Relaxed structures from a DFT study of an O vacancy near the interface of HfO2/SiO2 on Si(001)

They can include metastable forms and reference structures, such as a clean host or a free molecule. Learned potentials proposed many of the starting structures, and made any amorphous part.

A periodic cell (H4Hf33O130Si122), relaxed in r2SCAN:
289
Lattice="10.8885 0 0 0 10.8885 0 1.0762 -0.3654 37.9438" pbc="T T T"
O 2.86 2.745 0.134
O 8.326 8.123 0.18
Si 9.466 9.282 0.247
Si 4.041 3.869 0.268
Si 1.599 1.748 0.418
Si 2.015 7.065 0.365
Si 4.115 9.404 0.398
Si 7.206 6.983 0.477
Si 7.521 1.809 0.551
Si 9.194 3.592 0.586
Si 0.253 8.166 1.525
Si 2.841 0.067 1.599
Si 5.687 2.798 1.633
Si 8.498 0.036 1.7
Si 3.044 5.48 1.705
Si 5.645 8.214 1.726
Si 0.112 2.787 1.847
Si 8.321 5.4 1.776
Si 4.286 1.396 2.959
Si 9.797 6.811 2.978
Si 1.544 9.547 2.982
Si 7.048 9.59 3.03
Si 6.941 4.12 3.139
Si 1.576 4.179 3.057
Si 4.358 6.822 3.112
Si 9.797 1.312 3.181
Si 5.645 0.047 4.367
Si 8.364 2.725 4.424
Si 2.945 2.758 4.359
Si 0.23 5.512 4.424
Si 2.928 8.208 4.368
Si 8.42 8.185 4.352
Si 0.275 -0.033 4.476
Si 5.664 5.485 4.516
Si 4.302 9.561 5.746
Si 1.625 1.391 5.772
Si 6.998 1.383 5.766
Si 4.269 4.101 5.784
Si 9.75 4.111 5.757
Si 1.586 6.867 5.766
Si 7.076 6.855 5.788
Si 9.754 9.518 5.778
Si 2.97 0.037 7.143
Si 8.383 0.02 7.095
Si 0.233 2.749 7.114
Si 5.654 2.75 7.122
Si 2.932 5.495 7.116
Si 8.412 5.47 7.147
Si 0.226 8.182 7.147
Si 5.68 8.211 7.12
Si 4.336 1.396 8.508
Si 9.736 1.384 8.462
Si 1.584 4.137 8.469
Si 7.016 4.104 8.481
Si 4.315 6.831 8.48
Si 9.766 6.829 8.519
Si 1.591 9.549 8.486
Si 7.05 9.567 8.483
Si 11.077 0.001 9.815
Si 8.364 2.731 9.837
Si 2.977 2.808 9.813
Si 5.672 5.469 9.849
Si 2.973 8.204 9.848
Si 5.719 0.041 9.851
Si 11.125 5.466 9.865
Si 8.39 8.201 9.858
Si 1.585 1.407 11.05
Si 9.704 4.116 11.172
Si 1.607 6.842 11.207
Si 7.017 6.842 11.209
Si 4.387 9.553 11.19
Si 7.047 1.376 11.273
Si 4.338 4.124 11.254
Si 9.725 9.558 11.253
Si 3.005 0.123 12.374
Si 11.073 2.681 12.401
Si 5.699 2.75 12.641
Si 2.989 5.531 12.59
Si 8.379 5.502 12.564
Si 5.713 8.193 12.634
Si 11.129 8.197 12.567
Si 8.347 -0.021 12.687
Si 1.534 4.065 13.679
Si 1.709 9.634 13.698
Si 4.301 1.343 13.929
Si 9.807 1.351 13.902
Si 7.053 4.145 13.991
Si 4.293 6.907 14.047
Si 9.759 6.855 13.951
Si 7.028 9.503 14.165
Si 2.626 2.552 15.04
Si 0.588 0.204 15.111
Si 10.962 5.204 15.069
Si 8.751 2.996 15.166
Si 3.309 8.774 15.167
Si 5.108 10.419 15.23
Si 5.902 5.752 15.315
Si 8.264 7.875 15.502
O 1.587 1.409 15.599
O 9.865 4.106 15.67
O 7.083 6.784 15.771
H 0.861 5.815 16.163
O 3.023 3.443 16.344
O 8.161 2.232 16.483
O 11.192 10.216 16.475
H 5.365 -0.05 16.638
O 2.49 8.61 16.609
O 5.237 5.306 16.731
O 8.894 8.116 17.015
Si 1.292 9.341 17.44
Si 2.588 3.442 17.902
Si 7.906 2.674 18.017
O 6.456 3.403 18.05
O 10.022 5.943 18.042
O 1.076 4.039 18.09
Si 5.356 4.585 18.161
Si 9.812 7.537 18.238
O 11.261 8.246 18.184
O 2.668 1.92 18.407
O 9.238 3.495 18.474
O 3.834 4.216 18.623
O 1.979 10.277 18.555
Si 10.501 4.517 18.665
O 7.707 1.375 18.927
O 5.981 5.529 19.322
Si 2.079 0.779 19.358
O 9.149 7.827 19.719
O 0.58 1.298 19.777
O 6.801 10.019 19.959
O 10.697 4.708 20.249
Si 7.658 0.483 20.259
O 9.235 0.194 20.624
O 2.995 0.584 20.666
Si 6.363 5.135 20.852
Si 10.555 1 21.059
O 7.798 4.454 21.133
Hf 5.993 8.764 21.241
Si 9.219 7.992 21.336
O 5.219 4.12 21.443
O 4.132 8.141 21.395
O 7.058 1.22 21.562
O 3.135 5.743 21.639
O 6.349 6.589 21.58
O 10.146 2.349 21.941
Hf 9.69 4.419 21.854
O 10.264 8.991 21.94
O 2.765 3.145 22.087
Si 3.8 4.369 22.147
O 9.341 6.533 22.102
O 1.644 7.882 22.112
O 7.817 8.472 22.076
O 11.496 0.297 22.205
Si 3.087 7.252 22.228
Hf 2.898 1.047 22.569
O 5.407 10.139 22.561
O 11.244 4.795 23.163
Hf 0.803 9.273 23.229
Hf 6.533 0.863 23.436
Hf 7.568 6.628 23.359
O 2.779 10.095 23.57
O 4.586 1.629 23.652
O 1.567 1.869 23.815
O 3.807 4.567 23.814
O 6.418 4.989 23.843
O 3.485 7.275 23.882
Hf 10.426 1.606 24.001
O 8.398 2.051 23.956
O 8.821 4.877 23.966
Hf 1.828 3.86 24.198
O 5.927 7.624 24.163
Hf 4.605 9.241 24.301
O 6.779 10.144 24.602
Hf 10.402 6.037 24.732
O 11.482 7.836 24.689
O 10.63 10.64 24.69
O 8.743 7.442 24.807
Hf 7.47 3.618 25.021
Hf 4.988 5.917 24.978
O 10.938 3.081 25.306
O 6.513 1.732 25.415
O 1.354 5.475 25.453
O 4.625 -0.098 25.725
Hf 4.492 2.221 25.749
O 2.666 3.035 25.899
O 5.512 3.981 25.982
Hf 2.102 7.289 26.094
O 3.601 8.665 26.078
O 6.684 6.235 26.325
O 3.708 5.986 26.504
O 9.786 5.972 26.616
O 8.626 9.722 26.569
Hf 6.8 10.631 26.554
O 1.535 0.724 26.75
Hf 8.291 7.57 26.788
Hf 10.524 10.391 26.767
O 7.956 3.751 26.914
O 1.253 9.097 26.947
O 9.948 1.412 27.028
Hf 3.049 10.405 27.088
Hf 0.951 2.667 27.193
O 6.432 8.842 27.448
O 4.298 1.343 27.558
Hf 6.492 4.942 27.924
O 7.147 1.145 28.029
O 1.899 6.878 28.112
O 9.938 7.89 28.058
O 10.352 3.851 28.207
Hf 8.818 2.44 28.332
O 2.21 3.796 28.342
Hf 3.39 5.467 28.536
O 4.87 3.83 28.604
O 8.007 6.153 28.575
Hf 9.938 5.8 28.764
O 5.197 6.482 28.825
O 10.597 10.318 28.854
Hf 11.652 8.477 29.012
O 2.724 9.704 28.968
Hf 5.519 1.921 29.161
O 0.956 1.812 29.325
Hf 5.756 8.401 29.334
O 7.269 3.423 29.384
O 5.334 10.516 29.533
O 3.735 1.531 30.074
O 11.031 6.883 30.14
O 9.24 1.834 30.226
Hf 2.334 2.972 30.22
O 7.373 8.27 30.32
O 2.866 5.122 30.406
Hf 10.863 0.467 30.577
Hf 3.615 10.391 30.588
O 9.507 4.632 30.743
O 4.464 8.532 30.918
O 11.709 9.337 30.904
O 5.826 2.51 31.246
Hf 7.885 3.221 31.376
O 1.88 0.823 31.637
O 1.019 3.668 31.651
Si 7.678 8.41 31.904
Si 10.543 4.483 31.965
O 3.463 3.387 32.103
O 7.055 4.914 32.065
O 2.378 7.21 32.249
O 9.131 7.833 32.185
Hf 11.119 7.841 32.155
O 9.847 0.089 32.274
O 7.424 9.949 32.313
Si 4.796 2.588 32.511
Hf 2.479 5.18 32.476
O 7.783 1.7 32.624
O 11.205 5.789 32.639
O 6.481 7.574 32.713
O 3.175 9.825 32.72
Si 8.377 0.24 32.922
O 4.212 1.104 32.886
Si 2.695 0.46 33.019
O 4.708 5.935 32.951
Hf 4.042 7.939 32.954
O 9.734 3.574 33.073
Si 6.36 5.93 33.077
O 5.419 3.294 33.845
O 11.169 8.717 33.929
O 1.892 0.763 34.349
O 2.413 5.209 34.437
O 8.232 0.062 34.546
O 7.172 5.843 34.492
Si 9.956 3.433 34.731
O 3.402 7.625 34.817
O 11.484 2.882 35.075
O 9.243 7.467 35.24
O 3.462 2.537 35.333
O 8.761 2.508 35.264
O 9.614 4.911 35.281
Si 5.091 2.792 35.374
Si 2.428 6.467 35.449
Si 10.736 8.144 35.365
O 6.173 1.562 35.536
Si 1.931 1.958 35.456
Si 8.465 6.062 35.465
Si 7.787 1.237 35.563
O 11.81 6.996 35.744
O 5.426 3.813 36.604
O 10.79 9.241 36.594
O 1.845 1.279 36.925
O 2.864 5.9 36.91
O 7.846 6.005 36.967
O 8.146 0.775 37.061
H 5.839 9.608 37.13
H 10.763 3.653 37.205
O 4.109 7.902 37.869

A periodic cell (H8Hf66O259Si244, charge +2), relaxed in HSE06:
577
Lattice="10.8885 10.8885 0 -10.8885 10.8885 0 1.0762 -0.3654 37.9438" pbc="T T T"
O -8.033 13.617 0.136
O 2.854 13.612 0.136
O -2.559 8.103 0.206
O -2.557 18.996 0.19
Si -1.431 9.27 0.287
Si -6.858 14.743 0.287
Si 4.026 14.742 0.286
Si -1.429 20.163 0.265
Si 1.601 1.729 0.426
Si 2.013 7.069 0.408
Si -6.775 9.385 0.418
Si 4.115 9.396 0.425
Si 1.595 12.622 0.432
Si 2.007 17.95 0.388
Si -3.685 6.975 0.513
Si -3.679 17.865 0.5
Si -1.709 3.57 0.618
Si -3.371 12.693 0.592
Si 7.501 12.683 0.592
Si -1.7 14.469 0.62
Si 0.249 19.053 1.545
Si 0.249 8.162 1.561
Si -8.046 10.944 1.613
Si 2.839 10.949 1.619
Si 3.039 5.465 1.725
Si 5.647 8.202 1.744
Si -2.401 10.911 1.728
Si 8.489 10.908 1.721
Si -5.211 13.679 1.657
Si 5.673 13.681 1.661
Si 3.033 16.354 1.718
Si -2.566 5.388 1.8
Si -5.247 8.203 1.751
Si -2.565 16.283 1.799
Si 0.111 2.77 1.853
Si 0.111 13.663 1.862
Si -1.09 6.796 2.996
Si -9.347 9.543 2.991
Si 1.544 9.545 2.998
Si 7.045 9.574 3.048
Si -6.605 12.271 2.971
Si 4.28 12.274 2.975
Si -1.088 17.692 2.99
Si 1.571 4.162 3.066
Si -6.534 6.804 3.121
Si 4.361 6.806 3.123
Si -3.846 9.576 3.052
Si 1.573 15.054 3.07
Si -1.09 1.296 3.187
Si -3.953 4.113 3.153
Si -1.089 12.187 3.192
Si -3.951 15.004 3.15
Si -2.525 2.714 4.423
Si 0.23 5.496 4.435
Si -7.962 8.198 4.372
Si -2.468 8.171 4.365
Si 2.931 8.199 4.373
Si -5.245 10.926 4.378
Si 5.645 10.925 4.375
Si -7.944 13.633 4.369
Si -2.525 13.606 4.424
Si 2.944 13.636 4.372
Si 0.229 16.39 4.432
Si -2.466 19.06 4.364
Si -5.228 5.475 4.527
Si -10.612 10.845 4.485
Si 0.277 10.847 4.49
Si -5.224 16.364 4.529
Si -6.587 9.548 5.745
Si 4.304 9.55 5.746
Si -1.139 4.096 5.757
Si 4.273 4.088 5.787
Si -3.813 6.841 5.793
Si 1.59 6.854 5.764
Si -1.13 9.505 5.78
Si -9.263 12.266 5.775
Si -3.887 12.262 5.764
Si 1.626 12.268 5.778
Si 7.001 12.259 5.765
Si -1.138 14.988 5.756
Si 4.273 14.977 5.789
Si -3.81 17.73 5.793
Si 1.589 17.744 5.766
Si -1.129 20.394 5.78
Si 0.234 2.736 7.112
Si -2.474 5.455 7.147
Si 2.937 5.485 7.114
Si -5.207 8.2 7.118
Si 0.233 8.169 7.146
Si 5.684 8.201 7.119
Si -7.916 10.912 7.143
Si -2.499 10.899 7.09
Si 2.975 10.913 7.144
Si 8.389 10.898 7.092
Si -5.228 13.627 7.121
Si 0.235 13.628 7.112
Si 5.661 13.626 7.122
Si -2.471 16.346 7.148
Si 2.937 16.374 7.114
Si 0.232 19.059 7.147
Si -1.148 1.372 8.456
Si -3.865 4.089 8.477
Si 1.588 4.126 8.457
Si -6.568 6.819 8.473
Si -1.117 6.816 8.509
Si 4.323 6.819 8.472
Si -9.292 9.536 8.482
Si 1.599 9.535 8.48
Si -3.833 9.556 8.468
Si 7.058 9.556 8.471
Si -6.547 12.271 8.496
Si -1.147 12.262 8.453
Si 4.342 12.271 8.501
Si -3.862 14.978 8.476
Si 1.591 15.014 8.458
Si -1.115 17.705 8.511
Si 0.195 -0.009 9.805
Si -2.515 2.719 9.835
Si 2.984 2.797 9.797
Si -5.21 5.456 9.839
Si 0.244 5.454 9.849
Si 5.682 5.457 9.838
Si -7.907 8.19 9.841
Si -2.492 8.191 9.842
Si 2.984 8.19 9.841
Si 8.399 8.191 9.845
Si -5.16 10.918 9.834
Si 0.197 10.88 9.801
Si 5.73 10.918 9.839
Si -2.513 13.608 9.833
Si 2.983 13.685 9.802
Si 0.248 16.343 9.85
Si 1.595 1.398 11.03
Si 1.596 12.281 11.033
Si -1.169 4.107 11.157
Si 4.349 4.108 11.232
Si -3.862 6.832 11.184
Si 1.616 6.823 11.19
Si 7.032 6.829 11.186
Si -6.488 9.542 11.166
Si -1.157 9.549 11.229
Si 4.404 9.538 11.171
Si 9.732 9.547 11.237
Si -1.16 14.99 11.155
Si 4.346 14.997 11.239
Si 1.616 17.712 11.194
Si -3.834 12.249 11.255
Si 7.053 12.251 11.261
Si -7.868 11.003 12.343
Si 3.023 11 12.348
Si 0.207 2.677 12.383
Si 0.207 13.556 12.389
Si -2.5 5.496 12.537
Si 0.247 8.185 12.535
Si -2.486 16.381 12.533
Si 0.249 19.071 12.545
Si 3.001 5.51 12.567
Si -5.161 8.186 12.604
Si 5.735 8.182 12.609
Si -5.182 13.623 12.62
Si 5.706 13.625 12.63
Si 2.998 16.401 12.575
Si -2.532 10.854 12.666
Si 8.358 10.857 12.671
Si 1.562 4.048 13.674
Si -9.169 9.626 13.655
Si 1.722 9.616 13.653
Si 1.563 14.928 13.677
Si -1.07 1.349 13.868
Si -1.119 6.849 13.919
Si -6.582 12.218 13.903
Si -1.072 12.225 13.874
Si 4.308 12.215 13.911
Si -3.807 15.016 13.943
Si -1.111 17.725 13.93
Si -3.825 4.141 13.96
Si -6.588 6.91 14.005
Si 4.31 6.894 14.001
Si -3.848 9.488 14.133
Si 7.048 9.484 14.142
Si 2.633 2.518 15.042
Si 0.094 5.206 15.03
Si 0.091 16.07 15.042
Si 0.593 0.193 15.061
Si -2.11 3.009 15.126
Si 3.319 8.75 15.114
Si -7.571 8.771 15.121
Si 0.597 11.07 15.061
Si 2.632 13.401 15.05
Si -2.119 13.876 15.142
Si 5.935 5.737 15.245
Si -5.767 10.406 15.189
Si 5.12 10.393 15.191
Si -4.975 5.76 15.267
Si -2.618 7.86 15.471
Si 8.278 7.85 15.481
O 1.587 1.382 15.593
O -1.004 4.117 15.636
O 1.585 12.262 15.592
O -1.004 14.976 15.652
O -3.794 6.771 15.758
O 7.091 6.769 15.752
H 0.867 5.812 16.138
H 0.881 16.669 16.141
O 3.05 3.37 16.368
O 0.295 10.17 16.408
O 3.033 14.239 16.391
O 0.278 21.06 16.398
O -2.71 13.142 16.483
O 8.22 13.164 16.477
O 2.496 8.569 16.558
H -5.51 10.816 16.601
H 5.37 10.799 16.606
O 2.501 19.496 16.567
O 5.279 5.235 16.65
O 5.221 16.201 16.677
O -1.985 8.097 16.994
O -1.99 18.955 17.015
Si 1.298 9.316 17.362
Si 1.287 20.224 17.366
Si 2.658 3.415 17.928
Si 2.638 14.289 17.949
O -0.819 5.952 18.043
Si -2.938 13.563 18.014
Si 7.982 13.638 17.99
O 6.563 14.413 18.037
O -0.798 16.793 17.985
O 1.155 4.037 18.133
O -4.363 14.325 18.117
Si -5.483 15.485 18.103
Si 5.388 15.519 18.109
O 0.395 19.125 18.145
Si -1.056 7.545 18.206
O 0.388 8.254 18.165
O 1.131 14.896 18.169
Si -1.027 18.378 18.192
O -1.553 3.504 18.507
O -8.954 10.314 18.46
O 1.998 10.273 18.451
O -8.11 12.805 18.497
O 2.719 12.799 18.542
O -1.61 14.367 18.516
O 3.9 4.238 18.6
O 3.9 15.087 18.616
Si -0.301 4.547 18.669
Si -0.344 15.395 18.665
O -3.139 12.27 18.936
O 7.701 12.351 18.9
O 6.017 5.636 19.213
O -4.909 5.616 19.269
Si -8.771 11.63 19.352
Si 2.071 11.59 19.354
O -1.716 7.846 19.7
O -1.647 18.585 19.718
O 0.655 1.356 19.793
O 7.016 10.011 19.846
O 0.578 12.101 19.799
O -4.119 10.034 19.927
Si -3.235 11.36 20.246
Si 7.717 11.442 20.198
O -0.109 4.816 20.256
O -0.236 15.659 20.254
O -1.669 11.015 20.633
O 9.271 11.286 20.645
O -7.952 11.219 20.67
O 2.925 11.23 20.674
Si -4.435 5.215 20.758
Si -4.673 16.253 20.785
O -2.995 4.503 20.994
Hf 6.085 8.781 21.014
Si -0.283 1.166 21.058
Si -0.38 11.877 21.054
Hf -4.881 8.739 21.189
Si -1.621 8.048 21.304
Si -1.57 18.838 21.311
O -5.612 15.089 21.364
O -3.17 15.99 21.363
O 3.09 2.825 21.511
O -4.385 6.664 21.486
O 5.825 6.8 21.463
O 6.973 12.032 21.504
O 5.372 15.148 21.484
O -6.733 8.101 21.599
O -3.792 12.091 21.573
O 3.123 16.579 21.647
O 3.028 5.499 21.748
O 3.124 13.868 21.697
Hf -1.208 4.554 21.799
O -0.674 20.016 21.828
O -0.669 2.531 21.934
O 7.787 8.304 21.894
O -0.41 8.86 21.888
O -0.811 13.267 21.868
Hf -1.184 15.353 21.877
Si 3.825 4.108 22.051
O -1.589 6.59 22.103
O -2.999 8.602 22.053
Si 3.876 15.211 22.058
O 1.543 18.651 22.092
O 0.573 0.449 22.271
O 1.964 7.847 22.345
O 5.265 9.864 22.339
O 0.491 11.208 22.281
O -1.349 17.518 22.283
Si 3.007 18.077 22.259
Hf -7.962 11.974 22.485
Hf 2.961 11.998 22.477
O -5.325 10.059 22.568
Si 2.137 6.349 22.794
Hf 0.78 20.184 23.135
O 0.802 5.367 23.172
O -8.178 9.954 23.226
O 0.333 15.649 23.17
Hf -3.436 17.422 23.211
Hf 0.895 9.297 23.283
Hf -3.351 6.762 23.355
Hf -4.305 11.649 23.434
Hf 6.65 11.797 23.422
O -6.112 12.492 23.442
O 1.666 2.252 23.628
O 2.8 10.177 23.592
O 4.672 12.368 23.647
O 1.61 12.972 23.581
O 3.832 4.065 23.744
O 3.808 15.338 23.741
O -4.515 15.836 23.827
O -1.818 4.775 23.923
O -4.298 5.047 23.881
Hf -0.386 12.491 23.948
O 8.451 12.903 23.916
O -2.108 15.731 23.907
O 3.349 18.096 23.944
Hf -0.319 1.691 23.952
O -2.423 12.855 24.002
O 5.589 7.502 24.088
O -5.052 7.592 24.057
Hf -6.473 9.243 24.176
O 2.922 6.345 24.261
Hf 4.667 9.338 24.272
Hf 1.804 14.854 24.355
O 6.668 10.128 24.48
Hf -0.581 17.043 24.607
O 0.528 18.812 24.645
Hf 1.908 4.02 24.65
O 0.597 7.816 24.729
O -0.164 10.649 24.714
O 10.756 10.748 24.687
O -2.376 18.282 24.696
Hf -0.593 6.118 24.899
O -2.212 7.471 24.857
O -4.739 10.162 24.935
Hf 4.913 5.749 25.006
Hf -3.422 14.457 25.014
Hf 7.541 14.493 25.028
Hf 4.992 16.764 24.967
O -7.316 11.159 25.195
O 0.121 3.092 25.346
O 0.13 13.893 25.332
O -4.372 12.57 25.382
O 6.566 12.622 25.39
Hf -6.415 12.968 25.54
O 1.234 16.466 25.455
Hf 4.514 13.081 25.743
O 4.702 10.729 25.835
O 1.055 5.434 25.905
O 3.507 8.634 25.866
O 2.691 13.897 25.909
O -5.357 14.811 25.945
O 5.518 14.849 25.888
Hf 2.106 18.243 26.028
O 2.732 3.001 26.116
O -7.216 8.748 26.057
Hf 2.1 7.211 26.189
O 6.574 6.243 26.321
O -4.31 6.288 26.364
O 8.601 9.724 26.435
O 3.666 16.864 26.442
O -2.292 9.782 26.528
O -1.199 16.921 26.493
O 3.677 5.853 26.601
Hf 6.801 10.628 26.56
O -1.366 5.97 26.692
Hf 8.224 7.548 26.734
Hf -0.363 10.401 26.809
Hf 10.493 10.439 26.761
Hf -4.103 10.668 26.776
O 1.554 11.573 26.754
O -2.998 3.759 26.93
Hf -2.698 7.615 26.886
O -2.939 14.628 26.899
O 1.251 20.032 26.884
O 1.418 0.783 26.957
O 1.245 9.058 26.985
Hf -7.91 10.468 27.001
O 9.851 12.332 27.041
Hf 3.026 10.338 27.08
O -0.907 12.306 27.12
O -6.154 11.805 27.315
Hf 0.962 13.512 27.251
Hf 0.864 2.694 27.375
O 6.436 8.86 27.466
O 4.271 12.261 27.545
O -4.396 8.858 27.599
Hf -4.421 15.806 27.889
O 7.086 12.013 28.02
Hf 6.438 15.858 27.952
O 1.89 17.811 28.044
O -0.955 18.798 27.977
O -0.979 7.881 28.073
O 2.042 6.954 28.247
O -3.639 12.062 28.154
O -0.513 14.806 28.167
O -0.65 3.875 28.265
O 2.201 14.691 28.34
Hf 8.734 13.319 28.375
Hf -2.024 13.399 28.394
O 2.133 3.826 28.472
O -6.022 14.634 28.543
Hf 3.332 16.386 28.527
O -2.897 17.064 28.497
Hf 3.409 5.442 28.646
O 4.839 14.736 28.569
O -3 6.215 28.657
Hf -0.959 16.752 28.699
O -5.761 6.493 28.833
O 10.549 10.328 28.836
Hf -1.073 5.809 28.856
O 5.218 6.446 28.871
O -0.285 10.305 28.872
O -8.175 9.702 28.96
O 2.72 9.724 28.972
Hf 0.755 19.404 28.984
Hf 0.754 8.459 29.056
Hf -5.335 12.794 29.183
Hf 5.466 12.815 29.168
O 0.945 12.713 29.325
O 0.844 1.866 29.401
Hf -5.157 8.381 29.443
Hf 5.749 8.39 29.367
O -3.619 14.343 29.405
O 7.213 14.324 29.402
O 5.316 10.52 29.543
O -5.515 10.514 29.642
O -7.207 12.405 29.868
O 0.1 6.863 30.149
O 3.701 12.429 30.071
O 0.125 17.807 30.081
O 9.148 12.695 30.241
Hf 2.315 13.89 30.235
Hf 2.302 2.941 30.313
O 7.359 8.277 30.348
O -1.619 12.76 30.261
O -3.542 8.242 30.415
O 2.827 16.018 30.392
O 2.934 5.043 30.506
Hf -7.294 10.4 30.574
Hf 3.612 10.399 30.607
Hf 10.802 11.34 30.596
Hf -0.036 11.353 30.606
O -1.396 15.528 30.736
O -1.423 4.632 30.802
O 4.447 8.532 30.922
O 0.79 9.315 30.926
O 0.758 20.245 30.887
O -6.477 8.532 30.954
O -5.105 13.397 31.234
O 5.792 13.393 31.256
Hf -3.013 14.133 31.409
Hf 7.831 14.106 31.424
O 1.887 0.854 31.599
O 1.854 11.69 31.641
O 0.987 3.685 31.71
O 1.002 14.556 31.659
Si 7.669 8.406 31.933
Si -0.382 4.486 32.026
Si -3.224 8.398 31.991
Si -0.362 15.375 31.958
O -3.884 4.911 32.105
O 3.45 14.292 32.091
O -3.86 15.799 32.1
O 3.418 3.316 32.175
O -1.772 7.817 32.239
Hf 0.212 7.838 32.217
O -1.767 18.715 32.183
Hf 0.217 18.741 32.165
O 2.362 7.184 32.275
O 7.42 9.942 32.343
O -1.07 10.972 32.27
O 9.82 11.001 32.302
O 2.358 18.105 32.265
O -3.477 9.936 32.38
Hf 2.457 5.158 32.546
Si -6.102 13.442 32.531
Si 4.762 13.474 32.523
Hf 2.465 16.084 32.498
O -3.131 12.578 32.603
O 0.308 16.688 32.601
O 0.292 5.793 32.679
O 6.468 7.57 32.728
O -7.793 9.818 32.701
O 3.156 9.817 32.722
O 7.746 12.582 32.651
O -4.434 7.574 32.784
O -6.671 11.929 32.812
Si -2.527 11.133 32.946
O 4.171 11.985 32.858
O 4.699 5.935 32.995
Hf 4.019 7.927 32.986
Hf -6.881 7.955 33.002
Si 8.352 11.13 32.961
Si -8.213 11.35 33.001
Si 2.664 11.334 33.03
O 4.676 16.84 32.984
O -1.183 3.572 33.122
Si -4.56 5.927 33.132
Si 6.348 5.933 33.116
O -1.169 14.478 33.075
O -5.473 14.13 33.858
O 5.38 14.163 33.858
O 0.245 19.599 33.935
O 0.253 8.718 33.968
O 1.877 0.791 34.318
O 1.866 11.647 34.352
O 2.377 16.118 34.444
O 2.41 5.211 34.489
O -3.733 5.83 34.529
O 7.161 5.849 34.519
O 8.21 10.948 34.576
O -2.643 10.976 34.565
Si -0.943 14.329 34.744
Si -0.947 3.421 34.784
O 3.382 7.629 34.834
O 3.363 18.525 34.841
O 0.587 2.875 35.102
O 0.578 13.761 35.08
O -1.67 18.36 35.249
O 3.461 2.511 35.328
O -1.299 4.897 35.321
O -1.659 7.45 35.266
O -2.148 13.413 35.258
O 3.439 13.409 35.331
O 8.753 13.374 35.295
O -1.283 15.808 35.279
Si -0.175 8.139 35.409
Si -5.802 13.654 35.402
Si 5.066 13.663 35.397
Si -0.182 19.039 35.383
Si 1.926 1.948 35.469
Si -2.441 6.052 35.509
Si 2.417 6.476 35.493
O 6.155 12.442 35.541
Si 1.91 12.833 35.474
Si -2.432 16.953 35.492
Si 2.393 17.363 35.475
Si -3.099 12.135 35.594
Si 7.766 12.117 35.602
O -4.716 12.432 35.557
O 0.889 17.889 35.747
O 0.908 6.995 35.756
O -0.112 9.23 36.63
O -5.472 14.682 36.618
O 5.405 14.684 36.617
O -0.115 20.129 36.608
O 1.858 1.248 36.921
O 2.85 5.918 36.946
O 1.839 12.151 36.934
O 2.832 16.799 36.926
O -3.061 6.005 37.002
O -3.041 16.885 36.989
H -5.053 9.585 37.147
H 5.831 9.594 37.15
O -2.728 11.686 37.082
O 8.111 11.663 37.097
H -0.162 3.625 37.227
H -0.158 14.517 37.224
O -6.781 7.886 37.887
O 4.104 7.899 37.901
